Relaxed structures from a DFT study of the aqueous cleavage of the In-As bond of In(OH)2(H2O)-AsH2 (a cluster model of InAs) by acetic acid; 3 further explicit waters

They can include metastable forms and fragments. Learned potentials proposed many of the starting structures.

The reactants' complex (1 As, 2 C, 16 H, 1 In and 8 O atoms, singlet), relaxed in B3LYP-D4 in a continuum of water:
28
pbc="F F F"
O -3.221 1.224 0.224
In -1.741 0.645 -1.113
O -1.122 -1.165 0.067
O -0.142 1.797 -0.13
As -1.533 0.196 -3.641
O 2.001 0.648 -1.06
C 2.128 -0.604 -0.976
C 3.035 -1.313 -1.962
O 1.517 -1.322 -0.117
O -0.206 1.441 2.514
O -2.416 -0.21 2.3
O 1.851 -0.372 2.435
H -4.101 1.104 -0.164
H -1.442 -1.041 0.992
H -0.181 1.707 0.87
H 0.731 1.369 -0.416
H -1.755 1.673 -3.961
H -0.019 0.373 -3.549
H 0.542 0.797 2.575
H 3.724 -0.614 -2.453
H 3.595 -2.118 -1.465
H 2.399 -1.779 -2.734
H -0.121 -1.21 0.086
H -1.011 0.882 2.602
H -3.079 -0.565 2.909
H -2.905 0.326 1.61
H 1.756 -1.13 3.03
H 1.716 -0.74 1.526

The products' complex (1 As, 2 C, 16 H, 1 In and 8 O atoms, singlet), relaxed in B3LYP-D4 in a continuum of water:
28
pbc="F F F"
O 0.451 -0.293 2.822
In -0.294 0.025 0.898
O -2.356 0.355 0.953
O 0.143 2.258 1.018
As -0.383 -3.122 -2.716
O 1.67 -0.187 -0.292
C 1.078 0.058 -1.391
C 1.833 0.031 -2.686
O -0.173 0.29 -1.373
O -0.575 -2.238 0.563
O 1.476 2.091 3.373
O -2.456 2.987 1.24
H 1.065 -1.043 2.832
H -2.757 -0.15 1.676
H 0.62 2.408 1.876
H -0.739 2.71 1.1
H 0.929 -3.509 -3.382
H -1.17 -4.261 -3.347
H -0.761 -2.112 -3.788
H 1.876 -1.018 -3.025
H 1.32 0.622 -3.455
H 2.863 0.384 -2.543
H -0.539 -2.506 -0.386
H 0.116 -2.762 1.001
H 1.035 2.457 4.154
H 1.146 1.147 3.297
H -2.565 1.995 1.131
H -2.853 3.381 0.449

An intermediate (1 As, 2 C, 16 H, 1 In and 8 O atoms, singlet), relaxed in B3LYP-D4 in a continuum of water:
28
pbc="F F F"
O -0.817 -1.849 0.065
In -0.482 -0.046 -1.2
O -2.568 0.572 -0.182
O 0.291 1.438 0.092
As -1.312 -0.054 -3.65
O 1.632 -0.865 -1.4
C 2.256 -1.72 -0.681
C 3.744 -1.847 -0.923
O 1.707 -2.427 0.204
O 0.115 0.813 2.669
O -2.026 -0.728 2.202
O -1.728 3.178 0.145
H -1.236 -1.604 0.93
H -2.483 1.545 -0.03
H 0.22 1.077 1.707
H 1.197 1.665 -0.163
H -1.933 1.333 -3.499
H 0.01 0.515 -4.159
H -1.278 -0.161 2.538
H 3.953 -1.88 -2.002
H 4.24 -0.949 -0.519
H 4.157 -2.736 -0.429
H -2.584 0.173 0.717
H -0.038 1.642 3.147
H -2.46 -1.119 2.974
H 0.123 -2.171 0.246
H -0.871 2.666 0.162
H -1.828 3.541 1.038

An intermediate (1 As, 2 C, 16 H, 1 In and 8 O atoms, singlet), relaxed in B3LYP-D4 in a continuum of water:
28
pbc="F F F"
O -0.73 2.119 -1.152
In 0.305 1.579 0.787
O -1.255 0.339 1.417
O -1.986 0.111 -2.262
As 1.31 3.802 1.637
O 1.485 0.074 -0.331
C 2.194 -0.458 0.613
C 3.113 -1.587 0.242
O 2.081 -0.043 1.786
O 0.055 -1.69 -1.844
O -0.8 -2.32 0.834
O -3.491 -0.067 0.016
H -0.137 2.536 -1.797
H -1.429 0.48 2.36
H -1.191 1.355 -1.633
H -2.606 -0.055 -1.508
H 1.193 3.349 3.09
H -0.064 4.468 1.661
H 0.694 -1.062 -1.43
H 3.791 -1.834 1.068
H 2.496 -2.469 0.003
H 3.684 -1.329 -0.662
H -1.314 -0.608 -2.206
H 0.554 -2.182 -2.513
H -0.942 -1.374 1.083
H -0.525 -2.274 -0.102
H -2.687 0.092 0.588
H -3.796 -0.955 0.253

An intermediate (1 As, 2 C, 16 H, 1 In and 8 O atoms, singlet), relaxed in B3LYP-D4 in a continuum of water:
28
pbc="F F F"
O -1.471 0.08 -1.787
In 0.37 -0.374 -0.879
O 1.942 -0.066 -2.235
O 0.532 1.845 -0.315
As 0.183 -3.12 -1.089
O 1.741 -0.663 0.993
C 0.755 -0.663 1.787
C 0.945 -0.772 3.271
O -0.421 -0.541 1.303
O -2.38 1.156 2.207
O -2.157 2.259 -0.371
O 2.018 2.563 -2.478
H -2.042 -0.703 -1.789
H 1.83 -0.64 -3.007
H 1.002 2.306 -1.057
H -0.399 2.194 -0.303
H 0.616 -3.93 0.103
H 0.968 -3.8 -2.178
H -1.181 -3.708 -1.335
H 0.191 -1.448 3.7
H 0.785 0.227 3.709
H 1.957 -1.114 3.519
H -1.703 0.474 1.989
H -3.186 0.656 2.405
H -2.353 1.929 0.535
H -2.07 1.431 -0.92
H 1.495 2.862 -3.236
H 2.034 1.561 -2.543

An intermediate (1 As, 2 C, 16 H, 1 In and 8 O atoms, singlet), relaxed in B3LYP-D4 in a continuum of water:
28
pbc="F F F"
O -2.087 0.11 -1.251
In -0.031 -0.161 -0.813
O 0.684 0.42 -2.722
O 0.134 2.023 -0.121
As 0.129 -2.901 -1.099
O 1.398 -0.927 2.301
C 0.143 -0.853 2.328
C -0.602 -1.146 3.61
O -0.579 -0.539 1.318
O 2.159 -0.269 -0.083
O -2.499 2.581 -0.447
O 1.541 2.866 -2.286
H -2.614 -0.544 -0.768
H 1.34 -0.219 -3.037
H 0.663 2.505 -0.808
H -0.783 2.404 -0.157
H 0.701 -3.481 -2.365
H -1.153 -3.685 -1.006
H 0.957 -3.631 -0.076
H -1.279 -1.999 3.447
H -1.228 -0.28 3.876
H 0.087 -1.374 4.433
H 2.579 0.606 -0.089
H 2.012 -0.509 0.889
H -3.017 2.591 0.372
H -2.474 1.616 -0.74
H 1.316 1.92 -2.553
H 2.501 2.878 -2.154

A reactant or product on its own (1 As, 6 H, 1 In and 3 O atoms, singlet), relaxed in B3LYP-D4 in a continuum of water:
11
pbc="F F F"
O -0.539 2.284 -0.703
In -0.107 0.57 0.389
O -0.529 -0.839 -1.438
O -1.982 0.349 1.265
As 2.18 -0.184 1.342
H 0.273 2.638 -1.095
H -0.407 -1.78 -1.226
H -1.444 -0.767 -1.762
H -1.946 -0.334 1.951
H 2.767 -0.292 -0.064
H 1.734 -1.646 1.341

A reactant or product on its own (2 C, 7 H, 1 In and 5 O atoms, singlet), relaxed in B3LYP-D4 in a continuum of water:
15
pbc="F F F"
C 0.652 2.744 -0.195
C 0.113 1.345 -0.358
O -0.686 1.069 -1.278
O 0.533 0.487 0.515
In 0.026 -1.58 0.63
O -1.03 -2.021 2.308
O 1.606 -2.689 0.003
O -1.348 -1.421 -1.088
H 1.752 2.717 -0.208
H 0.345 3.133 0.789
H 0.282 3.405 -0.988
H -1.68 -1.319 2.473
H 1.716 -3.453 0.59
H -1.19 -0.451 -1.342
H -1.089 -1.967 -1.851
